Relaxed structures from a DFT study of interstitial B at the perfect screw dislocation in Si (Fd-3m)

They can include metastable forms and reference structures, such as a clean host or a free molecule. Learned potentials proposed many of the starting structures, and made any amorphous part.

The defect in the dipole's cell (BSi576, charge +1), relaxed in r2SCAN:
577
Lattice="20.3435 -18.8596 1.9249 19.8426 18.8596 -1.9245 0 0 15.3992" pbc="T T T"
Si 28.891 9.812 -0.953
Si 13.282 8.975 -0.706
Si 26.659 9.067 -0.735
Si 13.276 6.616 -0.637
Si 15.504 9.772 -0.558
Si 24.413 13.011 -0.575
Si 17.763 5.875 -0.467
Si 24.441 5.921 -0.535
Si 19.981 6.682 -0.455
Si 19.975 9.038 -0.496
Si 22.196 9.844 -0.537
Si 15.507 12.129 -0.522
Si 22.191 12.202 -0.484
Si 17.724 12.933 -0.444
Si 17.789 3.521 -0.328
Si 17.705 15.287 -0.309
Si 19.914 16.105 -0.288
Si 15.731 0.362 -0.038
Si 39.054 0.388 0.013
Si 19.844 18.456 -0.038
Si 32.36 0.268 0.052
Si 5.594 0.443 0.081
Si 24.646 -3.504 0.383
Si 13.502 -2.813 0.355
Si 5.485 2.788 0.357
Si 34.515 3.458 0.415
Si 26.865 -2.69 0.533
Si 28.902 0.476 0.493
Si 11.318 -3.703 0.641
Si 32.293 2.631 0.568
Si 7.717 3.512 0.603
Si 11.306 -6.022 0.718
Si 7.71 5.888 0.695
Si 29.148 -6.643 0.82
Si 30.013 6.667 0.856
Si 30.022 9.027 0.924
Si 9.055 -6.688 1.045
Si 9.925 6.658 1.038
Si 9.925 9.024 0.954
Si 31.359 -5.855 1.147
Si 27.763 5.996 1.17
Si 12.157 9.777 1.168
Si 25.545 9.851 1.234
Si 31.383 -3.461 1.264
Si 12.202 2.678 1.342
Si 27.747 3.675 1.252
Si 14.41 5.842 1.331
Si 25.545 12.215 1.299
Si 6.763 -2.664 1.378
Si 16.631 6.643 1.432
Si 23.322 6.707 1.399
Si 16.628 8.999 1.383
Si 23.318 9.064 1.37
Si 18.848 9.804 1.428
Si 14.386 12.91 1.392
Si 4.544 -3.486 1.501
Si 33.619 -2.779 1.548
Si 25.563 2.792 1.531
Si 14.423 3.484 1.482
Si 21.102 5.903 1.476
Si 18.843 12.159 1.473
Si 21.059 12.967 1.464
Si 10.283 -0.55 1.6
Si 18.912 2.735 1.629
Si 21.123 3.547 1.605
Si 21.031 15.321 1.607
Si 25.525 0.433 1.824
Si 16.778 -0.432 1.944
Si 23.353 -0.38 1.902
Si 33.558 -0.441 1.92
Si 2.192 0.417 1.909
Si 12.402 0.354 1.877
Si 18.985 0.384 1.888
Si 6.673 -0.339 2.028
Si 35.755 0.373 1.953
Si 19.155 -16.121 2.186
Si 21.367 -15.305 2.203
Si 21.278 -3.54 2.198
Si 16.83 -2.785 2.177
Si 23.489 -2.722 2.241
Si 21.347 -12.95 2.332
Si 19.088 -6.702 2.332
Si 21.307 -5.894 2.339
Si 14.618 -3.59 2.284
Si 35.669 2.714 2.285
Si 4.359 3.574 2.283
Si 16.878 -12.225 2.379
Si 23.566 -12.147 2.404
Si 16.873 -9.865 2.424
Si 23.566 -9.789 2.434
Si 19.096 -9.059 2.378
Si 14.631 -5.945 2.417
Si 14.653 -13.034 2.475
Si 25.79 -6.625 2.503
Si 10.153 -2.774 2.509
Si 12.413 -9.092 2.625
Si 25.786 -8.981 2.568
Si 12.416 -6.743 2.629
Si 28.042 -3.489 2.567
Si 31.143 3.493 2.59
Si 28.027 -5.857 2.689
Si 8.811 2.868 2.65
Si 31.149 5.856 2.711
Si 8.708 0.562 2.929
Si 28.761 0.595 2.944
Si 28.892 9.829 2.902
Si 7.935 -5.867 3.036
Si 11.057 5.85 3.031
Si 32.508 -6.722 3.08
Si 28.89 2.902 3.119
Si 26.653 6.728 3.147
Si 13.282 8.99 3.138
Si 26.659 9.082 3.139
Si 7.946 -3.498 3.154
Si 30.245 -2.743 3.2
Si 11.059 3.483 3.175
Si 13.284 6.63 3.212
Si 24.434 5.935 3.323
Si 15.507 9.774 3.292
Si 22.192 9.838 3.31
Si 15.507 12.129 3.325
Si 24.409 12.999 3.264
Si 24.442 3.581 3.446
Si 17.755 5.868 3.381
Si 19.975 6.676 3.391
Si 19.971 9.032 3.352
Si 22.188 12.195 3.363
Si 17.724 12.935 3.407
Si 34.727 -3.598 3.462
Si 3.396 -2.718 3.484
Si 15.561 2.701 3.467
Si 17.778 3.512 3.517
Si 17.704 15.29 3.544
Si 36.936 -2.785 3.56
Si 22.234 2.77 3.553
Si 19.912 16.106 3.569
Si 26.731 -0.338 3.742
Si 3.237 -0.379 3.825
Si 20.092 -0.404 3.84
Si 36.902 -0.434 3.821
Si 15.604 0.357 3.821
Si 22.278 0.419 3.804
Si 19.84 18.454 3.848
Si 13.379 -0.459 3.925
Si 5.403 0.435 3.9
Si 32.509 0.365 3.917
Si 39.099 0.386 3.856
Si 22.492 -16.094 4.102
Si 18.04 -15.338 4.149
Si 17.947 -3.57 4.117
Si 20.157 -2.755 4.091
Si 24.63 -3.49 4.228
Si 13.49 -2.803 4.204
Si 30.386 -0.54 4.167
Si 5.47 2.793 4.209
Si 18.011 -12.984 4.281
Si 24.686 -12.932 4.331
Si 20.23 -12.178 4.267
Si 20.221 -9.822 4.305
Si 22.443 -9.018 4.344
Si 15.754 -6.727 4.329
Si 22.435 -6.66 4.29
Si 17.972 -5.925 4.25
Si 26.848 -2.668 4.344
Si 34.525 3.494 4.266
Si 13.538 -12.241 4.443
Si 15.757 -9.084 4.365
Si 24.657 -5.852 4.383
Si 32.303 2.691 4.413
Si 26.909 -12.151 4.499
Si 13.539 -9.887 4.504
Si 26.909 -9.797 4.509
Si 11.258 -3.526 4.456
Si 7.655 3.683 4.49
Si 11.266 -5.901 4.554
Si 7.667 6.001 4.562
Si 29.147 -6.69 4.673
Si 30.014 6.662 4.698
Si 29.139 -9.048 4.752
Si 9.929 9.017 4.807
Si 30.019 9.023 4.77
Si 9.051 -6.667 4.902
Si 9.92 6.661 4.885
Si 31.398 -6.022 4.995
Si 27.786 5.928 5.035
Si 12.166 9.746 5.041
Si 31.418 -3.701 5.051
Si 27.775 3.571 5.123
Si 25.529 9.876 5.087
Si 6.772 -2.696 5.2
Si 12.212 2.651 5.222
Si 14.406 5.839 5.186
Si 16.628 8.996 5.234
Si 23.312 9.069 5.223
Si 25.531 12.228 5.154
Si 14.388 12.899 5.245
Si 4.551 -3.503 5.34
Si 14.431 3.474 5.34
Si 21.094 5.908 5.327
Si 16.631 6.638 5.284
Si 23.311 6.713 5.252
Si 18.85 9.802 5.279
Si 18.846 12.16 5.323
Si 21.066 12.969 5.314
Si 33.598 -2.814 5.383
Si 25.56 2.798 5.375
Si 8.688 0.532 5.451
Si 18.902 2.737 5.477
Si 21.112 3.554 5.456
Si 21.042 15.326 5.456
Si 25.612 0.449 5.641
Si 33.662 -0.46 5.744
Si 6.568 -0.372 5.734
Si 16.775 -0.434 5.749
Si 23.41 -0.374 5.744
Si 18.964 0.385 5.718
Si 2.2 0.413 5.816
Si 35.827 0.361 5.792
Si 12.301 0.325 5.872
Si 19.169 -16.124 6.035
Si 21.277 -3.534 6.05
Si 16.824 -2.784 6.019
Si 21.379 -15.314 6.052
Si 14.614 -3.593 6.13
Si 23.488 -2.716 6.093
Si 35.677 2.702 6.121
Si 4.356 3.571 6.141
Si 21.353 -12.959 6.181
Si 16.885 -12.21 6.23
Si 19.099 -9.051 6.23
Si 19.089 -6.696 6.186
Si 21.308 -5.889 6.191
Si 14.663 -13.01 6.332
Si 23.572 -12.157 6.254
Si 16.878 -9.854 6.276
Si 23.562 -9.802 6.283
Si 25.78 -6.66 6.343
Si 14.632 -5.948 6.258
Si 12.408 -9.087 6.447
Si 25.789 -9.022 6.411
Si 12.409 -6.73 6.432
Si 27.998 -3.519 6.374
Si 8.819 2.756 6.359
Si 31.122 3.489 6.444
Si 28.006 -5.883 6.525
Si 10.164 -2.882 6.503
Si 31.135 5.857 6.562
Si 30.357 -0.59 6.661
Si 28.89 9.819 6.749
Si 10.266 -0.576 6.778
Si 7.919 -5.862 6.895
Si 30.245 -2.904 6.883
Si 11.04 5.847 6.879
Si 32.524 -6.773 6.957
Si 7.917 -3.497 7.034
Si 28.891 2.809 7.034
Si 11.028 3.479 7
Si 26.642 6.745 6.965
Si 13.281 8.973 7.006
Si 26.652 9.089 6.971
Si 13.276 6.615 7.07
Si 15.505 9.768 7.144
Si 24.414 13.007 7.129
Si 17.763 5.876 7.235
Si 24.431 5.936 7.168
Si 19.982 6.682 7.248
Si 19.974 9.038 7.206
Si 22.196 9.844 7.166
Si 15.507 12.124 7.178
Si 22.191 12.202 7.218
Si 34.724 -3.606 7.295
Si 3.416 -2.721 7.329
Si 15.579 2.708 7.327
Si 24.439 3.583 7.294
Si 17.724 12.931 7.257
Si 36.928 -2.791 7.414
Si 22.229 2.771 7.398
Si 17.79 3.522 7.376
Si 17.703 15.286 7.392
Si 19.913 16.104 7.415
Si 26.598 -0.383 7.65
Si 32.375 0.316 7.61
Si 22.262 0.418 7.626
Si 13.571 -0.451 7.744
Si 3.371 -0.378 7.69
Si 20.064 -0.403 7.679
Si 36.87 -0.443 7.699
Si 15.736 0.366 7.666
Si 39.059 0.384 7.725
Si 19.84 18.454 7.673
Si 5.595 0.441 7.785
Si 28.697 0.574 7.817
Si 20.15 -2.753 7.94
Si 22.488 -16.093 7.967
Si 18.043 -15.339 7.993
Si 17.94 -3.565 7.967
Si 18.013 -12.985 8.128
Si 20.231 -12.181 8.113
Si 22.43 -6.668 8.138
Si 17.965 -5.921 8.101
Si 24.622 -3.512 8.071
Si 13.505 -2.81 8.056
Si 5.484 2.786 8.059
Si 34.52 3.47 8.098
Si 24.686 -12.934 8.192
Si 20.221 -9.826 8.153
Si 15.752 -9.081 8.216
Si 22.441 -9.024 8.192
Si 15.746 -6.724 8.182
Si 24.652 -5.87 8.225
Si 26.837 -2.702 8.187
Si 32.3 2.647 8.223
Si 13.525 -12.226 8.293
Si 11.32 -3.7 8.342
Si 7.716 3.51 8.306
Si 26.902 -12.136 8.398
Si 13.524 -9.862 8.352
Si 26.903 -9.788 8.386
Si 11.308 -6.019 8.418
Si 7.709 5.885 8.399
Si 29.139 -6.693 8.513
Si 29.139 -9.051 8.603
Si 30.014 6.672 8.552
Si 30.022 9.031 8.625
Si 9.056 -6.682 8.746
Si 9.924 6.654 8.743
Si 9.924 9.018 8.661
Si 31.379 -5.993 8.829
Si 31.399 -3.655 8.842
Si 27.747 3.699 8.936
Si 27.759 6.016 8.869
Si 12.156 9.771 8.892
Si 25.547 9.85 8.949
Si 12.202 2.679 9.045
Si 14.408 5.847 9.04
Si 25.546 12.214 9.007
Si 6.764 -2.665 9.08
Si 16.632 6.644 9.135
Si 23.323 6.709 9.108
Si 16.627 9 9.086
Si 23.319 9.066 9.075
Si 18.848 9.804 9.131
Si 14.383 12.904 9.093
Si 4.546 -3.489 9.204
Si 33.588 -2.837 9.221
Si 25.563 2.802 9.217
Si 14.423 3.488 9.187
Si 21.104 5.904 9.182
Si 18.841 12.159 9.176
Si 21.058 12.967 9.166
Si 10.285 -0.549 9.3
Si 18.915 2.736 9.335
Si 21.127 3.548 9.315
Si 21.03 15.32 9.309
Si 33.48 -0.493 9.532
Si 25.476 0.442 9.507
Si 23.317 -0.381 9.603
Si 2.19 0.416 9.616
Si 12.404 0.355 9.579
Si 18.987 0.386 9.604
Si 35.701 0.353 9.635
Si 16.78 -0.43 9.652
Si 6.676 -0.34 9.729
Si 19.154 -16.124 9.89
Si 21.366 -15.308 9.907
Si 21.275 -3.541 9.898
Si 16.831 -2.784 9.881
Si 23.485 -2.721 9.937
Si 21.344 -12.953 10.034
Si 19.087 -6.701 10.033
Si 21.306 -5.895 10.04
Si 14.619 -3.589 9.987
Si 35.644 2.698 9.976
Si 4.359 3.576 9.986
Si 16.881 -12.221 10.076
Si 23.563 -12.152 10.105
Si 16.874 -9.862 10.124
Si 23.56 -9.795 10.134
Si 19.097 -9.058 10.078
Si 14.632 -5.944 10.118
Si 14.656 -13.025 10.168
Si 25.777 -6.642 10.196
Si 27.996 -3.529 10.22
Si 10.155 -2.773 10.21
Si 28.703 0.619 10.248
Si 12.414 -9.09 10.325
Si 25.78 -8.994 10.267
Si 12.417 -6.741 10.33
Si 31.156 3.485 10.259
Si 28.014 -5.889 10.374
Si 8.812 2.869 10.352
Si 31.153 5.85 10.403
Si 8.71 0.563 10.63
Si 28.895 9.824 10.606
Si 7.936 -5.867 10.739
Si 30.265 -2.974 10.736
Si 11.058 5.852 10.736
Si 32.504 -6.731 10.81
Si 28.917 2.874 10.769
Si 7.947 -3.498 10.856
Si 11.059 3.485 10.878
Si 13.282 6.637 10.924
Si 26.668 6.703 10.867
Si 13.277 9 10.859
Si 26.667 9.065 10.851
Si 24.443 5.928 11.028
Si 15.505 9.779 10.995
Si 22.192 9.838 11.014
Si 15.502 12.135 11.03
Si 24.409 13 10.968
Si 34.716 -3.603 11.148
Si 30.404 -0.683 11.072
Si 17.756 5.868 11.083
Si 19.976 6.676 11.095
Si 19.971 9.033 11.054
Si 22.188 12.195 11.065
Si 17.72 12.939 11.108
Si 3.396 -2.718 11.185
Si 15.562 2.699 11.169
Si 17.779 3.512 11.221
Si 24.464 3.573 11.154
Si 17.696 15.295 11.244
Si 36.923 -2.787 11.257
Si 22.252 2.766 11.26
Si 19.907 16.109 11.266
Si 26.774 -0.334 11.355
Si 3.241 -0.378 11.526
Si 36.85 -0.437 11.52
Si 15.604 0.356 11.525
Si 22.305 0.417 11.532
Si 19.831 18.458 11.539
Si 13.379 -0.46 11.627
Si 20.11 -0.402 11.557
Si 32.476 0.345 11.613
Si 5.406 0.437 11.6
Si 39.064 0.384 11.555
Si 22.492 -16.093 11.806
Si 18.024 -15.349 11.847
Si 17.952 -3.57 11.82
Si 20.164 -2.754 11.796
Si 24.644 -3.48 11.919
Si 13.49 -2.804 11.905
Si 5.472 2.796 11.909
Si 18.003 -12.991 11.98
Si 24.687 -12.929 12.033
Si 20.225 -12.181 11.968
Si 20.22 -9.823 12.006
Si 22.444 -9.015 12.044
Si 15.755 -6.727 12.03
Si 22.44 -6.655 11.989
Si 17.974 -5.925 11.952
Si 26.871 -2.648 12.018
Si 34.502 3.468 11.966
Si 13.539 -12.243 12.139
Si 15.757 -9.085 12.065
Si 24.666 -5.843 12.079
Si 32.26 2.68 12.116
Si 26.91 -12.146 12.202
Si 13.539 -9.889 12.203
Si 26.911 -9.789 12.21
Si 11.258 -3.527 12.157
Si 7.657 3.688 12.191
Si 11.266 -5.902 12.255
Si 7.67 6.008 12.263
Si 29.144 -6.673 12.375
Si 30.023 6.641 12.4
Si 29.14 -9.035 12.454
Si 9.928 9.033 12.51
Si 30.021 9.008 12.471
Si 9.052 -6.671 12.605
Si 9.921 6.673 12.586
Si 31.379 -5.963 12.714
Si 27.817 5.853 12.742
Si 31.393 -3.613 12.772
Si 12.154 9.791 12.752
Si 25.533 9.87 12.789
Si 6.772 -2.696 12.9
Si 12.212 2.649 12.921
Si 27.839 3.461 12.856
Si 14.407 5.834 12.886
Si 16.628 8.999 12.933
Si 23.315 9.064 12.923
Si 25.532 12.224 12.855
Si 4.551 -3.503 13.041
Si 14.431 3.47 13.039
Si 21.098 5.905 13.027
Si 16.63 6.64 12.984
Si 23.316 6.707 12.954
Si 18.85 9.805 12.978
Si 18.845 12.162 13.021
Si 14.385 12.914 12.951
Si 21.065 12.972 13.013
Si 33.603 -2.817 13.081
Si 25.595 2.777 13.08
Si 8.688 0.533 13.15
Si 18.908 2.735 13.178
Si 21.12 3.55 13.157
Si 21.04 15.328 13.153
Si 30.139 -0.524 13.312
Si 6.57 -0.371 13.433
Si 18.97 0.384 13.424
Si 25.75 0.438 13.357
Si 33.58 -0.482 13.499
Si 16.78 -0.436 13.451
Si 23.502 -0.374 13.454
Si 2.195 0.417 13.509
Si 35.764 0.355 13.498
Si 12.297 0.323 13.572
Si 19.158 -16.125 13.735
Si 16.825 -2.787 13.72
Si 21.373 -15.312 13.752
Si 14.614 -3.596 13.831
Si 21.296 -3.53 13.751
Si 23.517 -2.715 13.798
Si 35.658 2.697 13.827
Si 4.358 3.578 13.839
Si 21.354 -12.954 13.881
Si 16.875 -12.222 13.93
Si 19.097 -9.054 13.931
Si 19.093 -6.696 13.886
Si 21.314 -5.887 13.892
Si 14.649 -13.027 14.03
Si 23.576 -12.146 13.954
Si 16.873 -9.861 13.976
Si 23.573 -9.786 13.983
Si 25.802 -6.622 14.045
Si 14.631 -5.951 13.959
Si 12.407 -9.094 14.148
Si 25.803 -8.993 14.111
Si 12.408 -6.735 14.132
Si 28.026 -3.426 14.083
Si 8.82 2.757 14.057
Si 28.034 -5.817 14.224
Si 10.163 -2.883 14.202
Si 31.119 3.462 14.179
Si 31.137 5.839 14.271
Si 10.264 -0.577 14.478
Si 7.918 -5.864 14.595
Si 30.253 -2.666 14.624
Si 11.041 5.849 14.575
Si 32.501 -6.707 14.683
Si 7.916 -3.498 14.733
Si 11.028 3.48 14.698
Si 26.657 6.714 14.655
Si 28.937 2.686 14.831
Si 34.717 -3.593 15.011
Si 3.414 -2.718 15.026
Si 15.579 2.703 15.023
Si 24.455 3.566 14.994
Si 36.925 -2.783 15.115
Si 22.242 2.765 15.096
B 30.507 -0.494 15.156
Si 22.303 0.412 15.32
Si 13.567 -0.454 15.442
Si 3.369 -0.375 15.382
Si 20.09 -0.404 15.373
Si 26.761 -0.367 15.42
Si 36.862 -0.434 15.393
Si 20.158 -2.754 15.638
Si 22.488 -16.089 15.663
Si 18.03 -15.344 15.693
Si 17.944 -3.565 15.664
Si 18.008 -12.989 15.828
Si 20.228 -12.181 15.812
Si 22.439 -6.663 15.839
Si 17.966 -5.922 15.8
Si 24.692 -12.924 15.891
Si 20.222 -9.825 15.852
Si 15.75 -9.086 15.916
Si 22.444 -9.019 15.892
Si 15.746 -6.727 15.88
Si 24.662 -5.859 15.931
Si 13.524 -12.238 15.998
Si 26.907 -12.12 16.097
Si 13.523 -9.871 16.053
Si 26.912 -9.766 16.085
Si 29.147 -9.015 16.302
